Relaxed structures from a DFT study of the aqueous cleavage of the Si-H bond of SiH(SiH3)2-H (a cluster model of silicon) by OH⁻; 4 further explicit waters

They can include metastable forms and fragments. Learned potentials proposed many of the starting structures.

The reactants' complex (17 H, 5 O and 3 Si atoms, charge -1, singlet), relaxed in B3LYP-D4 in a continuum of water:
25
pbc="F F F"
Si -0.618 0.848 2.621
Si 0.13 1.808 0.614
Si 2.476 1.756 0.544
H -0.462 1.106 -0.553
O -0.792 -0.669 -2.936
O -3.263 -0.495 0.217
O 1.09 -2.092 0.119
O 1.904 -0.71 -2.174
O -1.339 -1.971 -0.762
H 0.14 1.434 3.759
H -0.374 -0.619 2.609
H -2.065 1.091 2.852
H -0.309 3.232 0.564
H 3.001 2.642 1.619
H 2.99 0.384 0.785
H 3.001 2.246 -0.758
H -1.17 0.213 -2.805
H -2.515 -1.068 -0.16
H -3.047 0.407 -0.059
H 1.108 -1.658 0.985
H 0.111 -2.066 -0.18
H 0.994 -0.62 -2.538
H 1.744 -1.155 -1.31
H -1.688 -2.853 -0.958
H -1.047 -1.193 -2.094

The products' complex (17 H, 5 O and 3 Si atoms, charge -1, singlet), relaxed in B3LYP-D4 in a continuum of water:
25
pbc="F F F"
Si -0.163 1.013 2.77
Si -0.165 -0.848 1.316
Si 1.962 -1.858 1.509
H 2.471 1.881 -0.716
O -0.952 2.071 -0.842
O 1.321 -0.826 -2.073
O -2.471 -1.432 -1.671
O -0.531 -0.442 -0.208
O -2.626 1.106 -2.89
H 0.148 0.599 4.169
H -1.478 1.717 2.799
H 0.862 2.018 2.371
H -1.136 -1.829 1.905
H 3.051 -0.937 1.081
H 2.24 -2.24 2.925
H 2.084 -3.096 0.687
H -0.758 1.121 -0.571
H 0.63 -0.673 -1.364
H 2.096 1.826 -0.056
H -2.634 0.179 -2.561
H -2.075 -2.118 -2.228
H -1.72 -1.109 -1.081
H -0.09 2.439 -1.086
H -2.034 1.559 -2.25
H 1.968 -0.12 -1.934

An intermediate (17 H, 5 O and 3 Si atoms, charge -1, singlet), relaxed in B3LYP-D4 in a continuum of water:
25
pbc="F F F"
Si -0.454 0.593 -3.041
Si 0.733 0.457 -1.019
Si 2.699 -0.826 -1.011
H 1.629 1.653 -1.571
O -2.55 1.179 2.725
O 0.385 -1.583 2.18
O -0.37 -0.922 -0.278
O -2.84 -0.046 0.225
O 0.23 0.95 3.181
H -1.179 1.897 -3.139
H -1.476 -0.463 -3.314
H 0.498 0.569 -4.192
H 0.329 1.259 0.178
H 3.68 -0.281 -0.023
H 2.573 -2.283 -0.698
H 3.371 -0.737 -2.342
H -2.66 0.765 1.839
H 1.28 -1.949 2.125
H 0.351 0.023 2.849
H 0.12 -1.383 1.233
H -0.415 -1.715 -0.834
H -1.923 -0.383 0.007
H -3.038 0.603 -0.467
H 0.613 1.503 2.483
H -1.585 1.122 2.904

An intermediate (17 H, 5 O and 3 Si atoms, charge -1, singlet), relaxed in B3LYP-D4 in a continuum of water:
25
pbc="F F F"
Si -1.842 -0.784 2.509
Si 0.413 -0.985 1.859
Si 0.7 -3.068 0.798
H -0.943 1.503 0.122
O 1.995 2.16 -2.683
O 0.876 0.264 0.869
O -1.355 -0.06 -1.832
O 1.424 -0.448 -1.769
O 0.024 3.434 -1.14
H -2.136 0.525 3.153
H -2.763 -0.958 1.355
H -2.147 -1.858 3.497
H 1.254 -0.977 3.092
H 0.38 -4.166 1.753
H -0.211 -3.196 -0.371
H 2.096 -3.265 0.321
H 1.331 2.65 -2.146
H 1.861 1.223 -2.415
H 0.067 0.864 0.527
H -1.689 0.482 -2.563
H -1.245 0.582 -1.072
H 0.462 -0.415 -1.97
H 1.43 -0.218 -0.813
H 0.381 4.037 -0.47
H -0.363 2.672 -0.612
